Relaxed structures from a DFT study of these cases:
- tetrakis(dimethylamido)zirconium adsorbed on a full inhibitor layer of acetylacetone (enol) (bound by Hacac → C5H7O2* + ½ H2; 2.7 per nm²) on bare Cu(111)
- the reaction [C5H7O2]* + Zr(NMe2)4 → NMe2* + [C5H7O2]Zr(NMe2)3* (Zr(NMe2)4 = tetrakis(dimethylamido)zirconium) at a full inhibitor layer of acetylacetone (enol) (bound by Hacac → C5H7O2* + ½ H2; 2.7 per nm²) on bare Cu(111)
- the reaction Zr(NMe2)4 → Zr(NMe2)3* + NMe2* (Zr(NMe2)4 = tetrakis(dimethylamido)zirconium) at a full inhibitor layer of acetylacetone (enol) (bound by Hacac → C5H7O2* + ½ H2; 2.7 per nm²) on bare Cu(111)
- tetrakis(dimethylamido)zirconium adsorbed on a full inhibitor layer of acetylacetone (enol) (bound by Hacac → C5H7O2* + ½ H2; 2.7 per nm²), less one molecule per cell, on bare Cu(111)
- the reaction [C5H7O2]* + Zr(NMe2)4 → NMe2* + [C5H7O2]Zr(NMe2)3* (Zr(NMe2)4 = tetrakis(dimethylamido)zirconium) at a full inhibitor layer of acetylacetone (enol) (bound by Hacac → C5H7O2* + ½ H2; 2.7 per nm²), less one molecule per cell, on bare Cu(111)
- the reaction Zr(NMe2)4 → Zr(NMe2)3* + NMe2* (Zr(NMe2)4 = tetrakis(dimethylamido)zirconium) at a full inhibitor layer of acetylacetone (enol) (bound by Hacac → C5H7O2* + ½ H2; 2.7 per nm²), less one molecule per cell, on bare Cu(111)

They can include metastable forms and reference structures, such as a clean host or a free molecule. Learned potentials proposed many of the starting structures, and made any amorphous part.

A slab (C20Cu108H28O8), relaxed in r2SCAN+rVV10 with the first 54 atoms held:
164
Lattice="13.0813 0 0 -6.5407 11.3288 0 0 0 25" pbc="T T F"
Cu 2.907 0 6
Cu 7.267 0 6
Cu 11.628 0 6
Cu 0.727 1.259 6
Cu 5.087 1.259 6
Cu 9.448 1.259 6
Cu -1.454 2.518 6
Cu 2.907 2.518 6
Cu 7.267 2.518 6
Cu 0.727 3.776 6
Cu 5.087 3.776 6
Cu 9.448 3.776 6
Cu -1.454 5.035 6
Cu 2.907 5.035 6
Cu 7.267 5.035 6
Cu -3.634 6.294 6
Cu 0.727 6.294 6
Cu 5.087 6.294 6
Cu -1.454 7.553 6
Cu 2.907 7.553 6
Cu 7.267 7.553 6
Cu -3.634 8.811 6
Cu 0.727 8.811 6
Cu 5.087 8.811 6
Cu -5.814 10.07 6
Cu -1.453 10.07 6
Cu 2.907 10.07 6
Cu 1.454 0 8.056
Cu 5.814 0 8.056
Cu 10.174 0 8.056
Cu -0.727 1.259 8.056
Cu 3.634 1.259 8.056
Cu 7.994 1.259 8.056
Cu 1.454 2.518 8.056
Cu 5.814 2.518 8.056
Cu 10.174 2.518 8.056
Cu -0.727 3.776 8.056
Cu 3.634 3.776 8.056
Cu 7.994 3.776 8.056
Cu -2.907 5.035 8.056
Cu 1.454 5.035 8.056
Cu 5.814 5.035 8.056
Cu -0.727 6.294 8.056
Cu 3.634 6.294 8.056
Cu 7.994 6.294 8.056
Cu -2.907 7.553 8.056
Cu 1.454 7.553 8.056
Cu 5.814 7.553 8.056
Cu -5.087 8.811 8.056
Cu -0.727 8.811 8.056
Cu 3.634 8.811 8.056
Cu -2.907 10.07 8.056
Cu 1.454 10.07 8.056
Cu 5.814 10.07 8.056
Cu 2.167 1.235 10.096
Cu 6.527 1.236 10.103
Cu 10.898 1.245 10.101
Cu -0.001 2.514 10.11
Cu 4.371 2.502 10.112
Cu 8.719 2.52 10.109
Cu 2.17 3.79 10.135
Cu 6.521 3.76 10.103
Cu 10.888 3.758 10.126
Cu -0.008 5.01 10.104
Cu 4.351 5.008 10.123
Cu 8.733 5.013 10.111
Cu -2.193 6.287 10.09
Cu 2.198 6.272 10.112
Cu 6.538 6.278 10.062
Cu -4.355 7.544 10.119
Cu -0.015 7.54 10.085
Cu 4.339 7.543 10.093
Cu -2.198 8.799 10.139
Cu 2.181 8.783 10.098
Cu 6.53 8.795 10.068
Cu -4.357 10.047 10.105
Cu -0.018 10.059 10.095
Cu 4.359 10.074 10.112
Cu -2.182 11.314 10.098
Cu 2.17 11.308 10.071
Cu 6.522 11.326 10.096
Cu 0.764 1.222 12.123
Cu 9.398 1.207 12.093
Cu 2.899 2.495 12.061
Cu 7.246 2.477 12.116
Cu 11.578 2.512 12.111
Cu -1.443 4.992 12.094
Cu 7.252 5.028 12.08
Cu 0.73 6.304 12.054
Cu 5.124 6.32 12.063
Cu 9.383 6.273 12.14
Cu 7.23 7.535 12.11
Cu -1.417 7.553 12.139
Cu 0.727 8.818 12.111
Cu 5.08 8.797 12.128
Cu 7.229 10.029 12.074
Cu 2.887 10.053 12.132
Cu -3.659 11.31 12.115
Cu 0.736 11.303 12.124
Cu 5.101 1.239 12.171
Cu 5.115 3.743 12.204
Cu 9.403 3.738 12.224
Cu 0.745 3.758 12.192
Cu 2.934 5.041 12.237
Cu 2.902 7.572 12.182
Cu -3.677 8.804 12.194
Cu -1.421 10.037 12.152
Cu 5.04 11.26 12.182
O -2.086 6.234 13.628
O 12.329 1.278 13.65
O -2.416 11.274 13.821
O 4.427 4.397 14.006
O 2.588 6.498 13.992
O 0.459 3.864 14.147
O 9.603 3.768 14.214
O -3.595 8.673 14.162
H 7.089 4.984 14.669
H 3.201 2.271 14.752
C 3.462 0.173 14.906
C -0.608 1.18 14.937
C 4.991 5.079 14.925
C -1.861 6.197 14.906
H -0.001 7.19 14.939
H 2.507 8.88 14.91
C 3.287 6.897 14.988
H -1.388 8.255 15.12
C -4.157 9.249 15.137
H 5.909 10.394 15.055
H 7.126 8.132 15.235
C 0.524 3.393 15.311
H 4.343 11.146 15.271
H 6.403 3.537 15.389
C 9.999 4.052 15.369
C 6.341 4.627 15.394
C -0.981 7.286 15.424
C 3.613 1.549 15.47
C 4.43 6.245 15.469
C -3.917 10.579 15.535
C 5.403 11.244 15.529
H 4.675 1.789 15.56
C 0 2.143 15.726
C -2.343 5.204 15.742
C 2.828 8.157 15.666
C 7.945 8.408 15.911
H 9.575 2.072 16.045
H 2.271 4.354 16.038
H 8.433 7.474 16.204
C 1.222 4.251 16.332
H 0.794 5.255 16.307
H 4.961 6.715 16.287
H 1.957 7.93 16.288
H 3.601 8.595 16.297
H 3.113 1.673 16.43
H 6.599 5.029 16.375
H -4.433 10.928 16.42
C 9.624 3.078 16.462
H -0.86 7.252 16.506
H 5.531 11.196 16.61
H 0.085 1.911 16.78
H 8.626 3.331 16.832
H -2.074 5.284 16.788
H 7.541 8.911 16.789
H 10.318 3.107 17.301
H 1.165 3.848 17.343

A slab (C28Cu108H52N4O8Zr), relaxed in r2SCAN+rVV10 with the first 54 atoms held:
201
Lattice="13.0813 0 0 -6.5407 11.3288 0 0 0 30" pbc="T T F"
Cu 2.907 0 6
Cu 7.267 0 6
Cu 11.628 0 6
Cu 0.727 1.259 6
Cu 5.087 1.259 6
Cu 9.448 1.259 6
Cu -1.454 2.518 6
Cu 2.907 2.518 6
Cu 7.267 2.518 6
Cu 0.727 3.776 6
Cu 5.087 3.776 6
Cu 9.448 3.776 6
Cu -1.454 5.035 6
Cu 2.907 5.035 6
Cu 7.267 5.035 6
Cu -3.634 6.294 6
Cu 0.727 6.294 6
Cu 5.087 6.294 6
Cu -1.454 7.553 6
Cu 2.907 7.553 6
Cu 7.267 7.553 6
Cu -3.634 8.811 6
Cu 0.727 8.811 6
Cu 5.087 8.811 6
Cu -5.814 10.07 6
Cu -1.453 10.07 6
Cu 2.907 10.07 6
Cu 1.454 0 8.056
Cu 5.814 0 8.056
Cu 10.174 0 8.056
Cu -0.727 1.259 8.056
Cu 3.634 1.259 8.056
Cu 7.994 1.259 8.056
Cu 1.454 2.518 8.056
Cu 5.814 2.518 8.056
Cu 10.174 2.518 8.056
Cu -0.727 3.776 8.056
Cu 3.634 3.776 8.056
Cu 7.994 3.776 8.056
Cu -2.907 5.035 8.056
Cu 1.454 5.035 8.056
Cu 5.814 5.035 8.056
Cu -0.727 6.294 8.056
Cu 3.634 6.294 8.056
Cu 7.994 6.294 8.056
Cu -2.907 7.553 8.056
Cu 1.454 7.553 8.056
Cu 5.814 7.553 8.056
Cu -5.087 8.811 8.056
Cu -0.727 8.811 8.056
Cu 3.634 8.811 8.056
Cu -2.907 10.07 8.056
Cu 1.454 10.07 8.056
Cu 5.814 10.07 8.056
Cu 2.168 1.235 10.102
Cu 6.54 1.237 10.073
Cu 10.901 1.248 10.097
Cu -0.004 2.515 10.104
Cu 4.366 2.512 10.09
Cu 8.724 2.524 10.116
Cu 2.166 3.781 10.13
Cu 6.516 3.763 10.094
Cu 10.881 3.762 10.139
Cu -0.013 5.008 10.106
Cu 4.35 5.01 10.107
Cu 8.728 5.008 10.11
Cu -2.188 6.287 10.087
Cu 2.197 6.275 10.12
Cu 6.544 6.295 10.093
Cu -0.016 7.543 10.088
Cu 4.333 7.54 10.097
Cu 8.714 7.54 10.11
Cu -2.191 8.792 10.113
Cu 2.178 8.781 10.109
Cu 6.541 8.797 10.1
Cu -4.369 10.066 10.108
Cu -0.005 10.06 10.073
Cu 4.357 10.075 10.103
Cu -2.205 11.313 10.107
Cu 2.174 11.312 10.074
Cu 6.528 11.314 10.116
Cu 5.108 1.229 12.107
Cu 9.402 1.214 12.091
Cu 0.767 1.255 12.095
Cu 2.931 2.486 12.064
Cu 7.242 2.485 12.094
Cu 11.574 2.522 12.119
Cu -1.449 5.006 12.108
Cu 7.247 4.997 12.088
Cu 9.402 6.246 12.101
Cu 0.716 6.304 12.053
Cu 5.103 6.309 12.07
Cu -3.588 8.809 12.111
Cu 0.712 8.822 12.113
Cu 5.048 8.796 12.105
Cu -1.43 10.061 12.125
Cu 2.877 10.06 12.132
Cu 7.227 10.058 12.116
Cu 0.721 11.302 12.106
Cu 5.103 3.73 12.184
Cu 0.736 3.768 12.187
Cu 2.916 5.046 12.197
Cu 7.233 7.478 12.178
Cu -1.433 7.57 12.163
Cu 2.889 7.565 12.225
Cu -3.594 11.319 12.205
Cu 5.029 11.264 12.176
Cu 9.411 3.73 12.287
O -0.674 1.249 13.628
O -2.138 6.234 13.686
O 8.045 8.698 13.683
O 4.153 4.56 13.895
O 2.304 0.007 14.114
O 2.535 6.897 14.135
O 0.682 3.772 14.16
O 9.516 3.759 14.337
H 6.399 1.273 14.475
H 6.675 4.274 14.632
H 8.028 0.637 14.687
H 0.124 7.097 14.842
C -0.528 1.129 14.914
C 4.73 5.079 14.917
C -1.743 6.091 14.917
H 8.505 6.428 14.897
C -4.698 8.551 14.926
H 6.011 10.342 14.998
C 3.288 7.113 15.134
H -1.087 10.449 15.138
C 7.196 1.121 15.23
H -1.264 8.125 15.168
H 2.954 9.205 15.203
C -3.883 10.886 15.24
H 4.434 11.076 15.212
C 0.667 3.303 15.323
H 0.547 9.822 15.306
C 10.103 3.961 15.43
C 5.921 4.334 15.431
C -0.82 7.154 15.402
C 4.328 6.261 15.545
H 6.979 7.078 15.461
C 8.064 7.218 15.515
C 5.491 11.178 15.481
H 4.079 1.085 15.641
H 7.538 2.102 15.553
C 0.069 2.079 15.721
H 5.632 3.307 15.66
C -2.124 5.048 15.74
C -4.101 9.558 15.675
C 3.032 8.374 15.911
C -0.249 10.351 15.851
H 9.822 1.963 16.144
C 3.3 0.538 16.181
H 2.465 3.965 16.232
H 1.197 5.17 16.209
N 6.74 0.31 16.329
H 6.368 4.791 16.314
C 1.388 4.109 16.371
H 4.891 6.56 16.421
H 2.065 8.299 16.419
H 2.544 1.268 16.484
C 9.837 2.976 16.545
H -0.615 7.084 16.471
H 8.404 7.113 16.545
H 3.805 8.584 16.65
H 5.61 11.11 16.562
H -1.709 5.06 16.741
H -3.812 9.314 16.69
H -0.587 9.718 16.676
H 0.116 1.843 16.777
H 8.847 3.175 16.97
H 3.728 0.062 17.064
H 10.573 3.044 17.345
H 3 11.082 17.335
H 1.121 3.823 17.389
H 4.74 4.094 17.857
H 4.26 2.407 18.021
Zr 6.627 0.818 18.32
C 3.164 11.227 18.404
H 10.564 0.576 18.527
C 4.838 3.208 18.502
H 7.064 4.749 18.591
N 6.219 2.81 18.685
H 3.455 10.256 18.838
H -1.554 8.813 18.88
N 8.515 0.426 19.022
H 0.141 9.319 18.997
C 7.021 3.867 19.252
N -1.248 10.876 19.274
H 8.046 3.524 19.414
C -0.86 9.488 19.41
H -3.333 10.532 19.394
H 4.343 3.442 19.458
H 3.728 0.852 19.775
C -2.538 11.128 19.87
H 6.621 4.213 20.217
C 8.663 0.604 20.452
H -0.837 9.169 20.463
H 9.456 1.328 20.695
H 7.734 0.985 20.895
H -2.55 10.877 20.942
H 2.365 10.99 20.965

A slab (C28Cu108H52N4O8Zr), relaxed in r2SCAN+rVV10 with the first 54 atoms held:
201
Lattice="13.0813 0 0 -6.5407 11.3288 0 0 0 30" pbc="T T F"
Cu 2.907 0 6
Cu 7.267 0 6
Cu 11.628 0 6
Cu 0.727 1.259 6
Cu 5.087 1.259 6
Cu 9.448 1.259 6
Cu -1.454 2.518 6
Cu 2.907 2.518 6
Cu 7.267 2.518 6
Cu 0.727 3.776 6
Cu 5.087 3.776 6
Cu 9.448 3.776 6
Cu -1.454 5.035 6
Cu 2.907 5.035 6
Cu 7.267 5.035 6
Cu -3.634 6.294 6
Cu 0.727 6.294 6
Cu 5.087 6.294 6
Cu -1.454 7.553 6
Cu 2.907 7.553 6
Cu 7.267 7.553 6
Cu -3.634 8.811 6
Cu 0.727 8.811 6
Cu 5.087 8.811 6
Cu -5.814 10.07 6
Cu -1.453 10.07 6
Cu 2.907 10.07 6
Cu 1.454 0 8.056
Cu 5.814 0 8.056
Cu 10.174 0 8.056
Cu -0.727 1.259 8.056
Cu 3.634 1.259 8.056
Cu 7.994 1.259 8.056
Cu 1.454 2.518 8.056
Cu 5.814 2.518 8.056
Cu 10.174 2.518 8.056
Cu -0.727 3.776 8.056
Cu 3.634 3.776 8.056
Cu 7.994 3.776 8.056
Cu -2.907 5.035 8.056
Cu 1.454 5.035 8.056
Cu 5.814 5.035 8.056
Cu -0.727 6.294 8.056
Cu 3.634 6.294 8.056
Cu 7.994 6.294 8.056
Cu -2.907 7.553 8.056
Cu 1.454 7.553 8.056
Cu 5.814 7.553 8.056
Cu -5.087 8.811 8.056
Cu -0.727 8.811 8.056
Cu 3.634 8.811 8.056
Cu -2.907 10.07 8.056
Cu 1.454 10.07 8.056
Cu 5.814 10.07 8.056
Cu 2.175 1.243 10.095
Cu 6.518 1.241 10.099
Cu 10.902 1.246 10.094
Cu -0.002 2.515 10.116
Cu 4.374 2.512 10.134
Cu 8.712 2.523 10.106
Cu 2.162 3.79 10.142
Cu 6.511 3.766 10.11
Cu 10.886 3.76 10.128
Cu -0.01 5.009 10.116
Cu 8.731 5.011 10.115
Cu -2.187 6.296 10.112
Cu 2.194 6.27 10.094
Cu 6.532 6.277 10.071
Cu -0.014 7.529 10.079
Cu 4.357 7.539 10.071
Cu 8.723 7.541 10.12
Cu -2.2 8.793 10.126
Cu 2.151 8.798 10.085
Cu 6.531 8.795 10.071
Cu -4.355 10.051 10.101
Cu -0.011 10.061 10.074
Cu 4.362 10.068 10.101
Cu -2.168 11.308 10.114
Cu 2.169 11.309 10.067
Cu 6.527 11.327 10.092
Cu 4.346 5.006 10.159
Cu 0.774 1.215 12.118
Cu 9.411 1.205 12.064
Cu 2.903 2.516 12.077
Cu 7.234 2.486 12.103
Cu 11.581 2.508 12.111
Cu -1.437 5 12.104
Cu 7.249 5.034 12.081
Cu 0.763 6.288 12.07
Cu 5.101 6.33 12.105
Cu 9.383 6.273 12.144
Cu 7.227 7.533 12.111
Cu 2.914 7.582 12.072
Cu 5.077 8.791 12.128
Cu 2.882 10.045 12.119
Cu 7.23 10.026 12.069
Cu -3.645 11.304 12.1
Cu 0.734 11.327 12.113
Cu 5.101 1.245 12.2
Cu 0.727 3.741 12.221
Cu 9.401 3.738 12.235
Cu 2.923 5.046 12.249
Cu -1.415 7.531 12.18
Cu -3.682 8.798 12.185
Cu 0.745 8.801 12.156
Cu -1.412 10.029 12.153
Cu 5.034 11.247 12.16
Cu 5.089 3.78 12.29
H -0.673 8.79 13.091
O 12.295 1.182 13.648
O -2.183 6.109 13.706
O 4.083 0.07 13.86
O 9.666 3.457 14.238
O 0.334 3.733 14.196
O 2.683 5.575 14.183
O -3.571 8.778 14.171
O 5.172 4.009 14.326
H 8.046 1.094 14.387
H 2.898 2.396 14.607
H 7.634 5.094 14.735
H 2.115 8.038 14.682
C 3.293 0.318 14.843
H 0.126 9.825 14.797
C 12.358 1.064 14.935
C 7.127 1.268 14.947
H 6.675 2.257 14.909
C 3.375 6.34 14.921
C 5.523 5.03 14.996
C -2.02 6.055 14.984
H 5.766 10.274 15.016
H -0.243 7.185 15.125
H 7.124 8.102 15.066
C -4.257 9.365 15.057
H 4.204 11.035 15.165
C 4.72 6.148 15.274
H -1.711 8.128 15.316
H 1.72 10.38 15.323
C 3.318 1.718 15.367
C 0.333 3.29 15.368
C 10.006 3.803 15.397
C -4.133 10.722 15.405
H 4.35 2.072 15.477
C 2.66 7.539 15.492
C 5.251 11.121 15.481
C 6.915 5.012 15.562
C -1.238 7.18 15.584
C 0.663 10.342 15.603
N 6.645 0.353 15.752
C -0.178 2.028 15.767
C -2.47 5.018 15.791
C 7.842 8.498 15.796
H 5.168 6.917 15.892
H 7.089 4.049 16.046
H 3.338 8.249 15.968
H 9.907 1.8 16.118
H 1.997 4.28 16.242
H 1.921 7.2 16.226
H 8.378 7.637 16.204
H -4.767 11.088 16.202
H 2.744 1.829 16.286
H 0.497 5.175 16.347
H 7.102 5.816 16.27
C 0.926 4.177 16.436
C 9.713 2.804 16.493
H 0.558 9.769 16.528
H 7.308 9.018 16.592
H 5.321 11.055 16.568
H 8.649 2.865 16.745
H -1.142 7.09 16.667
H -0.164 1.804 16.827
H -2.247 5.111 16.846
H 10.295 2.98 17.398
H 0.766 3.79 17.443
H 3.944 3.165 17.557
H 5.02 4.556 17.572
H -3.377 9.501 17.611
H 8.667 0.763 17.727
H -1.621 9.458 17.726
Zr 5.769 0.791 17.751
C 4.746 3.647 18.121
C -2.53 9.817 18.229
H 2.51 10.445 18.232
N 5.882 2.756 18.29
H 1.96 0.232 18.401
N -2.492 11.258 18.396
H 7.321 4.289 18.497
C 8.564 0.051 18.55
N 0.629 11.167 18.883
C 2.851 0.45 19.009
C 6.952 3.399 19.025
H 2.92 1.533 19.131
H 4.335 3.952 19.095
H 7.792 2.716 19.166
H -2.592 9.301 19.198
H 9.131 0.448 19.404
H 0.869 9.218 19.669
H 2.685 0.008 20.001
H 6.612 3.723 20.019
C 0.471 10.205 19.951
H -0.581 10.089 20.21
H 1.01 10.524 20.854

A slab (C20Cu108H28O8), relaxed in r2SCAN+rVV10 with the first 54 atoms held:
164
Lattice="13.0813 0 0 -6.5407 11.3288 0 0 0 25" pbc="T T F"
Cu 2.907 0 6
Cu 7.267 0 6
Cu 11.628 0 6
Cu 0.727 1.259 6
Cu 5.087 1.259 6
Cu 9.448 1.259 6
Cu -1.454 2.518 6
Cu 2.907 2.518 6
Cu 7.267 2.518 6
Cu 0.727 3.776 6
Cu 5.087 3.776 6
Cu 9.448 3.776 6
Cu -1.454 5.035 6
Cu 2.907 5.035 6
Cu 7.267 5.035 6
Cu -3.634 6.294 6
Cu 0.727 6.294 6
Cu 5.087 6.294 6
Cu -1.454 7.553 6
Cu 2.907 7.553 6
Cu 7.267 7.553 6
Cu -3.634 8.811 6
Cu 0.727 8.811 6
Cu 5.087 8.811 6
Cu -5.814 10.07 6
Cu -1.453 10.07 6
Cu 2.907 10.07 6
Cu 1.454 0 8.056
Cu 5.814 0 8.056
Cu 10.174 0 8.056
Cu -0.727 1.259 8.056
Cu 3.634 1.259 8.056
Cu 7.994 1.259 8.056
Cu 1.454 2.518 8.056
Cu 5.814 2.518 8.056
Cu 10.174 2.518 8.056
Cu -0.727 3.776 8.056
Cu 3.634 3.776 8.056
Cu 7.994 3.776 8.056
Cu -2.907 5.035 8.056
Cu 1.454 5.035 8.056
Cu 5.814 5.035 8.056
Cu -0.727 6.294 8.056
Cu 3.634 6.294 8.056
Cu 7.994 6.294 8.056
Cu -2.907 7.553 8.056
Cu 1.454 7.553 8.056
Cu 5.814 7.553 8.056
Cu -5.087 8.811 8.056
Cu -0.727 8.811 8.056
Cu 3.634 8.811 8.056
Cu -2.907 10.07 8.056
Cu 1.454 10.07 8.056
Cu 5.814 10.07 8.056
Cu 13.07 0.009 10.116
Cu 10.893 1.235 10.087
Cu 2.158 1.255 10.114
Cu 6.547 1.263 10.101
Cu 0.004 2.492 10.095
Cu 4.328 2.494 10.101
Cu 8.702 2.518 10.101
Cu 2.179 3.749 10.09
Cu 6.537 3.759 10.095
Cu 10.877 3.77 10.09
Cu -0.004 5.024 10.066
Cu 4.364 5.035 10.09
Cu 8.714 5.024 10.108
Cu -2.197 6.279 10.093
Cu 2.182 6.288 10.089
Cu 6.539 6.291 10.147
Cu -0.004 7.535 10.069
Cu 4.35 7.539 10.094
Cu -2.201 8.802 10.147
Cu 2.188 8.804 10.114
Cu 6.522 8.782 10.089
Cu -4.361 10.033 10.08
Cu -0.029 10.051 10.112
Cu 4.345 10.071 10.149
Cu -2.168 11.303 10.084
Cu 2.171 11.292 10.102
Cu 8.723 7.54 10.163
Cu 7.266 10.053 12.032
Cu -3.627 11.308 12.023
Cu 5.078 1.244 12.102
Cu 9.429 1.229 12.073
Cu 11.62 2.523 12.064
Cu 5.047 3.742 12.099
Cu 9.506 3.726 12.144
Cu 0.711 3.791 12.082
Cu -1.404 4.998 12.11
Cu 2.88 4.996 12.09
Cu 7.236 5.029 12.119
Cu -3.608 6.248 12.15
Cu 0.73 6.267 12.126
Cu -1.405 7.499 12.085
Cu 2.868 7.513 12.128
Cu 0.701 8.769 12.097
Cu 5.088 8.818 12.103
Cu 0.701 11.311 12.116
Cu 0.724 1.238 12.211
Cu 7.22 2.447 12.182
Cu 2.919 2.516 12.229
Cu 5.081 6.219 12.165
Cu 7.246 7.537 12.204
Cu -3.609 8.79 12.24
Cu -1.423 10.067 12.237
Cu 2.842 10.058 12.232
Cu 5.045 11.326 12.191
O 8 3.732 13.672
O 4.351 7.355 13.717
O 1.792 1.888 13.937
O 8.13 8.381 13.941
O 12.456 0.508 13.951
O -3.213 5.819 14.049
O -2.442 9.625 13.99
O 2.96 9.691 14.199
H 4.43 0.93 14.601
H 10.13 1.694 14.704
H 4.433 5.009 14.832
H 5.758 9.285 14.775
C 12.18 1.265 14.942
C 7.807 3.906 14.943
C 3.986 7.071 14.926
C -5.201 9.198 14.899
C -2.991 10.361 14.886
C 1.299 2.434 14.986
H 5.884 3.015 15.007
H 2.109 4.382 14.973
C 2.471 9.02 15.148
H 0.4 9.396 15.079
C 9.43 5.787 15.228
C 4.353 0.183 15.407
H 7.194 1.936 15.427
C -4.288 10.153 15.367
H 10.443 0.19 15.549
C 10.777 1.225 15.462
C 0.035 2.142 15.51
C 4.621 5.851 15.508
H 5.708 5.985 15.523
C 6.529 9.112 15.533
C 6.828 2.96 15.562
C 2.132 3.5 15.626
C 3.038 7.81 15.618
H -1.171 11.188 15.634
H 3.171 3.171 15.681
C 8.44 4.885 15.693
H -2.806 7.677 15.699
C 1.222 9.55 15.792
H 6.379 8.101 15.919
H 1.313 10.627 15.947
H -4.639 10.821 16.142
C -3.014 6.735 16.206
H 3.898 0.652 16.278
H 6.403 9.833 16.339
H 10.659 1.761 16.403
H -0.28 2.708 16.377
H 4.261 5.617 16.509
H -2.055 6.313 16.523
H 6.655 3.155 16.619
H 1.772 3.783 16.615
H 2.684 7.415 16.561
H 8.181 4.938 16.743
H 0.972 9.049 16.727
H -3.627 6.904 17.091
